Relaxed crystal structures

Ta3Mo (Fm-3m), relaxed in r2SCAN:
{"group": "Fm-3m", "cell": {"a": 6.517}, "sites": [["Ta", "4a", 0, 0, 0], ["Ta", "8c", 0.25, 0.25, 0.25], ["Mo", "4b", 0.5, 0.5, 0.5]]}

V3Mo (Fm-3m), relaxed in r2SCAN:
{"group": "Fm-3m", "cell": {"a": 6.06}, "sites": [["V", "4a", 0, 0, 0], ["V", "8c", 0.25, 0.25, 0.25], ["Mo", "4b", 0.5, 0.5, 0.5]]}

Nb3W (Fm-3m), relaxed in r2SCAN:
{"group": "Fm-3m", "cell": {"a": 6.523}, "sites": [["Nb", "4a", 0, 0, 0], ["Nb", "8c", 0.25, 0.25, 0.25], ["W", "4b", 0.5, 0.5, 0.5]]}

Ta3Re (Fm-3m), relaxed in r2SCAN:
{"group": "Fm-3m", "cell": {"a": 6.467}, "sites": [["Ta", "4a", 0, 0, 0], ["Ta", "8c", 0.25, 0.25, 0.25], ["Re", "4b", 0.5, 0.5, 0.5]]}

Ta2Re (I4/mmm), relaxed in r2SCAN:
{"group": "I4/mmm", "cell": {"a": 3.199, "c": 9.825}, "sites": [["Re", "2a", 0, 0, 0], ["Ta", "4e", 0, 0, 0.3399]]}

Ta2Re (P-3m1), relaxed in r2SCAN:
{"group": "P-3m1", "cell": {"a": 4.496, "c": 2.857}, "sites": [["Re", "1a", 0, 0, 0], ["Ta", "2d", "1/3", "2/3", 0.3193]]}
